Relaxed surfaces of OsGeRe17As41 (Cm)

Miller indices refer to the conventional cell with roughly a = 21.5 Å, b = 12.4 Å, c = 7.6 Å, beta = 89.1°. A slab's termination, or an adsorbate's site, needn't be the most stable one. Unless it was free, the lattice is the bulk crystal's, which may come from another functional.

A (100) slab (41 As, 1 Ge, 1 Os and 17 Re atoms), relaxed in r2SCAN+rVV10 with the first 24 atoms held:
60
Lattice="7.581 0 0 0 12.4107 0 0 0 25.288" pbc="T T F"
As 5.98 3.128 10.835
As 4.688 6.205 10.834
Ge 7.223 6.205 10.824
As 5.98 9.282 10.835
As 0.94 1.56 11.724
As 0.94 10.851 11.724
Re 3.006 0 11.998
As 5.553 0 12.046
Re 0.471 4.082 12.073
As 3.015 4.137 12.056
Re 0.471 8.329 12.073
As 3.015 8.274 12.056
As 3.874 2.072 13.249
Re 6.426 2.109 13.184
As 1.314 6.205 13.171
As 3.874 10.339 13.249
Re 6.426 10.302 13.184
Re 3.871 6.205 13.287
As 5.964 4.664 13.523
As 5.964 7.747 13.523
As 7.329 0 14.29
As 0.904 3.107 14.436
As 0.904 9.303 14.436
As 2.251 0 14.451
As 3.96 3.409 7.16
As 5.082 12.356 7.333
As 5.89 4.536 8.066
As 5.868 7.884 8.202
As 0.442 1.933 8.441
Re 0.193 6.24 8.477
As 2.783 6.259 8.487
As 0.442 10.513 8.451
Re 5.584 2.044 8.613
Re 5.586 10.355 8.64
As 1.31 8.267 9.541
As 1.303 4.188 9.564
Re 1.328 -0.001 9.736
Re 3.89 4.081 9.67
Re 3.878 8.337 9.689
As 6.406 12.405 9.737
As 3.415 1.547 9.89
As 3.411 10.837 9.858
As 3.463 4.667 15.392
As 3.463 7.767 15.411
As 0.484 6.208 15.513
Re 5.56 6.211 15.532
Re 2.983 2.127 15.601
Re 2.99 10.278 15.587
As 5.573 2.065 15.696
As 5.575 10.323 15.702
Re 1.295 8.25 16.634
Os 6.698 12.374 16.594
Re 1.297 4.158 16.661
As 6.439 4.283 16.839
As 6.435 8.103 16.826
As 4.111 12.385 16.781
As 1.019 10.706 17.069
As 0.989 1.656 17.163
As 1.784 6.257 17.963
As 2.87 2.751 18.144

A (100) slab (41 As, 1 Ge, 1 Os and 17 Re atoms), relaxed in r2SCAN+rVV10 with the first 20 atoms held:
60
Lattice="7.581 0 0 0 12.4107 0 0 0 24.3591" pbc="T T F"
As 5.98 3.128 10.835
As 4.688 6.205 10.834
Ge 7.223 6.205 10.824
As 5.98 9.282 10.835
As 0.94 1.56 11.724
As 0.94 10.851 11.724
Re 3.006 0 11.998
As 5.553 0 12.046
Re 0.471 4.082 12.073
As 3.015 4.137 12.056
Re 0.471 8.329 12.073
As 3.015 8.274 12.056
As 3.874 2.072 13.249
Re 6.426 2.109 13.184
As 1.314 6.205 13.171
As 3.874 10.339 13.249
Re 6.426 10.302 13.184
Re 3.871 6.205 13.287
As 5.964 4.664 13.523
As 5.964 7.747 13.523
As 1.796 0 7.236
As 3.924 3.399 7.197
As 3.924 9.011 7.197
As 4.894 0 7.368
As 5.918 4.503 8.059
As 5.918 7.908 8.059
As 0.466 1.944 8.282
As 0.466 10.467 8.282
Re 0.22 6.205 8.464
As 2.761 6.205 8.531
Re 5.552 2.042 8.629
Re 5.552 10.368 8.629
As 1.305 4.175 9.571
As 1.305 8.236 9.571
Re 1.36 0 9.733
As 6.423 0 9.737
Re 3.884 4.083 9.673
Re 3.884 8.328 9.673
As 3.432 1.56 9.936
As 3.432 10.85 9.936
As 7.284 0 14.341
As 0.902 3.089 14.347
As 0.902 9.322 14.347
As 2.214 0 14.432
As 3.454 4.657 15.453
Re 5.587 6.205 15.514
As 3.454 7.753 15.453
Re 2.991 2.104 15.565
As 0.556 6.205 15.615
Re 2.991 10.306 15.565
As 5.567 2.097 15.728
As 5.567 10.313 15.728
Re 1.28 4.018 16.51
Re 1.28 8.392 16.51
Os 6.715 0 16.638
As 4.085 0 16.764
As 6.475 4.326 16.854
As 6.475 8.085 16.854
As 0.976 1.672 17.043
As 0.976 10.739 17.043

A (201) slab (82 As, 2 Ge, 2 Os and 34 Re atoms), relaxed in r2SCAN+rVV10 with the first 54 atoms held:
120
Lattice="12.4107 0 0 6.2053 13.0648 0 0 0 26.568" pbc="T T F"
Re 12.411 5.751 11.448
As 10.342 7.25 11.444
As 14.479 7.25 11.444
Re 6.205 10.109 11.445
As 10.419 10.182 11.406
As 14.403 10.182 11.406
As 8.286 11.635 11.441
As 16.536 11.635 11.441
Re 12.411 11.754 11.409
As 2.075 1.435 11.456
As 10.336 1.435 11.456
As 4.183 2.894 11.518
As 8.227 2.894 11.518
Re 12.411 2.958 11.474
As 4.134 5.78 11.471
As 8.277 5.78 11.471
Re 6.205 7.303 11.47
Os 6.205 1.492 11.887
As 10.869 4.365 13.034
As 13.952 4.365 13.034
As 4.661 8.719 12.994
As 7.75 8.719 12.994
As 10.852 13.05 13.076
As 13.969 13.05 13.076
As 12.411 1.468 13.54
As 6.205 5.813 13.537
As 12.411 7.302 13.515
Re 10.243 8.697 13.492
Re 14.578 8.697 13.492
As 12.411 10.18 13.495
As 6.205 11.626 13.517
Re 2.097 0.011 13.587
Re 10.314 0.011 13.587
Re 4.096 4.38 13.606
Re 8.314 4.38 13.606
As 6.205 2.957 13.719
As 3.098 2.179 14.586
As 9.312 2.179 14.586
As 9.334 6.566 14.577
As 15.488 6.566 14.577
As 9.317 10.898 14.552
As 15.505 10.898 14.552
Re 8.294 8.728 15.531
Re 16.528 8.728 15.531
Re 4.056 0.015 15.602
Re 8.355 0.015 15.602
As 12.411 2.986 15.643
Re 2.124 4.368 15.576
Re 10.287 4.368 15.576
Ge 12.411 5.867 15.606
As 6.205 7.29 15.611
As 6.205 10.191 15.621
As 6.205 1.4 15.685
As 12.411 11.507 15.732
As 6.205 1.38 7.055
As 12.411 3.008 7.242
As 6.205 7.29 7.187
As 6.205 10.061 7.237
As 12.411 5.74 7.265
As 12.411 11.681 7.264
Re 4.24 0.038 7.742
Re 8.17 0.038 7.742
Re 10.426 4.368 7.694
Re 14.395 4.368 7.694
Re 4.208 8.733 7.716
Re 8.202 8.733 7.716
As 3.107 2.208 8.144
As 9.304 2.208 8.144
As 3.128 6.518 8.123
As 9.282 6.518 8.123
As 9.33 10.924 8.113
As 15.491 10.924 8.113
As 6.205 3.384 8.501
As 12.411 1.414 9.294
As 6.205 5.854 9.312
As 12.411 7.358 9.298
Ge 12.411 10.129 9.271
As 6.205 11.688 9.276
Re 2.203 0.028 9.396
Re 10.208 0.028 9.396
Re 4.072 4.351 9.361
Re 8.338 4.351 9.361
Re 10.183 8.693 9.389
Re 14.638 8.693 9.389
As 4.745 0.147 10.047
As 7.666 0.147 10.047
As 10.859 4.35 10.033
As 13.963 4.35 10.033
As 4.686 8.715 10.03
As 7.725 8.715 10.03
As 1.552 0.017 16.15
As 10.859 0.017 16.15
As 10.822 8.682 16.122
As 13.999 8.682 16.122
As 4.638 4.38 16.179
As 7.772 4.38 16.179
Os 12.411 10.071 17.55
Re 12.411 1.439 17.564
Re 6.205 2.956 17.596
Re 6.205 5.814 17.571
Re 12.411 7.332 17.588
Re 6.205 11.655 17.565
As 10.489 5.783 17.745
As 14.333 5.783 17.745
As 4.219 1.425 17.818
As 8.191 1.425 17.818
As 1.965 2.98 17.793
As 10.446 2.98 17.793
As 4.24 7.359 17.77
As 8.171 7.359 17.77
As 8.179 10.101 17.756
As 16.643 10.101 17.756
As 10.457 11.672 17.846
As 14.364 11.672 17.846
As 1.207 0.016 19.302
As 11.204 0.016 19.302
As 4.994 4.401 19.305
As 7.417 4.401 19.305
As 11.234 8.731 19.39
As 13.588 8.731 19.39

A (010) slab (82 As, 2 Ge, 2 Os and 34 Re atoms), relaxed in r2SCAN+rVV10 with the first 48 atoms held:
120
Lattice="7.581 0 0 0.2843 21.4806 0 0 0 26.4983" pbc="T T F"
As 4.4 1.153 11.473
Os 7.084 1.471 11.473
As 2.678 3.557 11.473
As 0.175 3.718 11.473
Re 3.433 6.011 11.473
As 5.98 5.962 11.473
Re 1.814 8.302 11.473
As 6.844 8.357 11.473
As 2.654 10.729 11.473
As 5.2 10.748 11.473
As 1.018 13.132 11.473
Re 6.052 13.181 11.473
Re 4.44 15.462 11.473
As 1.882 15.577 11.473
As 5.256 17.914 11.473
Ge 7.792 17.925 11.473
As 3.601 20.269 11.473
Re 0.99 20.375 11.473
As 1.338 0.909 13.032
As 1.366 6.284 13.033
As 3.879 8.042 13.018
As 3.985 13.417 13.023
As 6.533 15.226 13.015
As 6.47 20.614 13.022
As 5.982 2.413 13.495
As 4.301 4.759 13.545
As 6.904 11.919 13.548
As 3.583 16.692 13.542
As 1.883 19.081 13.465
Re 3.398 2.372 13.623
Re 6.853 4.824 13.582
Re 5.96 9.494 13.562
As 0.942 9.555 13.553
Re 1.886 11.961 13.57
Re 1.04 16.676 13.597
Re 4.443 19.048 13.641
As 1.33 3.572 14.58
As 6.406 7.173 14.601
As 3.919 10.72 14.585
As 1.472 14.312 14.571
As 6.548 17.914 14.55
As 4.061 21.461 14.567
Re 4.301 8.307 15.511
Re 3.54 13.112 15.529
Re 1.743 1.221 15.582
Re 0.898 5.935 15.555
Re 6.995 15.564 15.569
Re 6.102 20.234 15.59
As 6.824 1.168 7.214
As 3.452 6.044 7.188
As 1.864 8.302 7.214
As 6.04 13.189 7.219
As 4.453 15.446 7.227
As 1.062 20.405 7.296
Re 1.667 1.173 7.677
Re 1.037 6.036 7.7
Re 4.276 8.323 7.734
Re 3.613 13.181 7.737
Re 6.874 15.48 7.734
Re 6.26 20.36 7.744
As 6.445 7.169 8.136
As 3.94 10.752 8.137
As 1.446 14.3 8.119
As 3.806 0.029 8.201
As 1.398 3.59 8.178
As 6.515 17.925 8.164
As 6.011 2.493 9.302
As 4.356 4.744 9.288
As 0.942 9.598 9.295
As 6.926 11.902 9.3
As 3.552 16.747 9.286
Re 3.402 2.319 9.42
Re 6.965 4.889 9.406
Re 5.925 9.485 9.419
Re 1.946 12.005 9.413
Re 0.947 16.632 9.386
As 1.927 19.027 9.36
Re 4.508 19.161 9.412
As 1.372 0.897 10.002
As 1.411 6.304 10.015
As 3.879 8.041 10.037
As 3.988 13.447 10.046
As 6.497 15.216 10.047
As 6.593 20.633 10.034
As 6.784 1.136 15.597
As 3.414 5.956 15.584
As 1.79 8.31 15.617
As 6.065 13.196 15.578
As 4.445 15.496 15.594
As 1.073 20.312 15.585
As 3.833 2.662 16.135
As 6.397 4.477 16.136
As 6.401 9.832 16.12
As 1.459 11.664 16.124
As 1.483 17.01 16.138
As 4.027 18.78 16.155
Os 6.909 11.926 17.44
Re 5.93 2.409 17.532
Re 4.275 4.717 17.532
Re 0.932 9.643 17.511
Re 3.571 16.722 17.546
Re 1.933 19.072 17.547
Ge 7.616 7.332 17.58
As 3.42 9.419 17.746
As 5.163 0.031 17.783
As 0.847 2.323 17.779
As 1.79 4.89 17.808
As 4.974 7.107 17.767
As 4.425 12.077 17.782
As 2.851 14.329 17.755
As 7.63 14.32 17.789
As 6.078 16.599 17.792
As 7.022 19.187 17.795
As 2.686 21.454 17.772
As 4.143 2.874 19.296
As 6.086 4.284 19.271
As 6.741 10.161 19.31
As 1.066 11.487 19.321
As 1.758 17.201 19.272
As 3.743 18.581 19.273

A (100) slab (41 As, 1 Ge, 1 Os and 17 Re atoms), relaxed in RPBE with the first 24 atoms held:
60
Lattice="7.6937 0 0 0 12.5855 0 0 0 25.4324" pbc="T T F"
As 6.205 3.173 10.885
As 4.905 6.293 10.882
Ge 7.484 6.293 10.871
As 6.205 9.412 10.885
As 1.08 1.579 11.79
As 1.08 11.007 11.79
Re 3.177 0 12.061
As 5.766 0 12.112
Re 0.62 4.135 12.139
As 3.201 4.199 12.118
As 3.201 8.387 12.118
Re 0.62 8.451 12.139
As 4.068 2.096 13.325
Re 6.657 2.136 13.272
As 1.481 6.293 13.253
As 4.068 10.49 13.325
Re 6.657 10.45 13.272
Re 4.078 6.293 13.367
As 6.199 4.727 13.608
As 6.199 7.858 13.608
As 7.544 0 14.425
As 2.399 0 14.539
As 1.062 3.151 14.532
As 1.062 9.434 14.532
As 4.18 3.462 7.153
As 5.304 12.53 7.328
As 6.136 4.597 8.088
As 6.106 7.999 8.219
As 0.582 1.948 8.455
Re 0.346 6.331 8.494
As 2.973 6.35 8.49
As 0.582 10.67 8.459
Re 5.806 2.071 8.631
Re 5.807 10.499 8.659
As 1.469 4.243 9.599
As 1.472 8.391 9.579
Re 4.092 4.14 9.695
Re 4.08 8.455 9.717
Re 1.478 -0.001 9.772
As 6.637 12.58 9.767
As 3.601 1.569 9.924
As 3.599 10.989 9.893
As 3.658 4.729 15.5
As 3.655 7.88 15.521
As 0.633 6.296 15.63
Re 5.79 6.299 15.643
Re 3.16 2.154 15.716
Re 3.167 10.425 15.7
As 5.786 2.092 15.813
As 5.791 10.463 15.82
Os 6.922 12.545 16.744
Re 1.46 4.22 16.79
Re 1.455 8.369 16.763
As 4.291 12.557 16.922
As 6.686 4.357 16.97
As 6.677 8.206 16.97
As 1.166 10.851 17.204
As 1.131 1.682 17.29
As 1.943 6.346 18.114
As 3.036 2.787 18.298

A (100) slab with H added as an adsorbate (41 As, 1 Ge, 1 H, 1 Os and 17 Re atoms), relaxed in RPBE with the first 42 atoms held:
61
Lattice="7.6937 0 0 0 12.5855 0 0 0 25.4324" pbc="T T F"
As 3.036 2.787 5.884
As 1.943 6.346 6.068
As 1.131 1.682 6.892
As 1.166 10.851 6.979
As 6.686 4.357 7.213
As 6.677 8.206 7.212
As 4.291 12.557 7.261
Re 1.46 4.22 7.392
Re 1.455 8.369 7.42
Os 6.922 12.545 7.438
As 5.786 2.092 8.369
As 5.791 10.463 8.363
Re 3.16 2.154 8.467
Re 5.79 6.299 8.54
Re 3.167 10.425 8.482
As 0.633 6.296 8.552
As 3.658 4.729 8.682
As 3.655 7.88 8.661
As 2.399 0 9.644
As 1.062 3.151 9.651
As 1.062 9.434 9.651
As 7.544 0 9.758
As 6.199 4.727 10.574
As 6.199 7.858 10.574
Re 4.078 6.293 10.815
As 4.068 2.096 10.857
Re 6.657 2.136 10.911
As 1.481 6.293 10.929
As 4.068 10.49 10.857
Re 6.657 10.45 10.911
Re 0.62 4.135 12.043
Re 0.62 8.451 12.043
Re 3.177 0 12.122
As 5.766 0 12.07
As 3.201 4.199 12.065
As 3.201 8.387 12.065
As 1.08 1.579 12.392
As 1.08 11.007 12.392
As 6.205 3.173 13.297
As 4.905 6.293 13.3
Ge 7.484 6.293 13.311
As 6.205 9.412 13.297
As 3.6 1.579 14.264
As 3.607 10.996 14.289
Re 1.481 0.008 14.413
As 6.637 0.008 14.416
Re 4.076 4.15 14.481
Re 4.089 8.462 14.467
As 1.459 4.244 14.554
As 1.488 8.445 14.619
Re 5.812 10.512 15.524
Re 5.802 2.092 15.551
As 3.014 6.368 15.641
As 0.577 1.971 15.719
Re 0.406 6.357 15.734
As 0.587 10.688 15.728
As 6.12 8.026 16.007
As 6.087 4.634 16.07
As 5.319 12.537 16.861
H 0.801 5.282 16.967
As 4.207 3.477 17.061

A (100) slab with H added as an adsorbate (41 As, 1 Ge, 1 H, 1 Os and 17 Re atoms), relaxed in RPBE with the first 42 atoms held:
61
Lattice="7.6937 0 0 0 12.5855 0 0 0 25.4324" pbc="T T F"
As 3.036 2.787 5.884
As 1.943 6.346 6.068
As 1.131 1.682 6.892
As 1.166 10.851 6.979
As 6.686 4.357 7.213
As 6.677 8.206 7.212
As 4.291 12.557 7.261
Re 1.46 4.22 7.392
Re 1.455 8.369 7.42
Os 6.922 12.545 7.438
As 5.786 2.092 8.369
As 5.791 10.463 8.363
Re 3.16 2.154 8.467
Re 5.79 6.299 8.54
Re 3.167 10.425 8.482
As 0.633 6.296 8.552
As 3.658 4.729 8.682
As 3.655 7.88 8.661
As 2.399 0 9.644
As 1.062 3.151 9.651
As 1.062 9.434 9.651
As 7.544 0 9.758
As 6.199 4.727 10.574
As 6.199 7.858 10.574
Re 4.078 6.293 10.815
As 4.068 2.096 10.857
Re 6.657 2.136 10.911
As 1.481 6.293 10.929
As 4.068 10.49 10.857
Re 6.657 10.45 10.911
Re 0.62 4.135 12.043
Re 0.62 8.451 12.043
Re 3.177 0 12.122
As 5.766 0 12.07
As 3.201 4.199 12.065
As 3.201 8.387 12.065
As 1.08 1.579 12.392
As 1.08 11.007 12.392
As 6.205 3.173 13.297
As 4.905 6.293 13.3
Ge 7.484 6.293 13.311
As 6.205 9.412 13.297
As 3.599 1.568 14.256
As 3.583 10.998 14.304
Re 1.47 0 14.404
As 6.622 12.562 14.445
Re 4.093 4.143 14.488
Re 4.091 8.47 14.463
As 1.464 4.236 14.585
As 1.459 8.405 14.599
Re 5.803 2.082 15.538
Re 5.788 10.48 15.581
As 0.598 1.945 15.745
Re 0.339 6.325 15.692
As 2.968 6.355 15.674
As 0.638 10.675 15.778
As 6.102 7.955 15.947
As 6.16 4.581 16.103
As 5.239 0.045 16.872
As 4.161 3.484 17.011
H 6.17 10.214 17.195
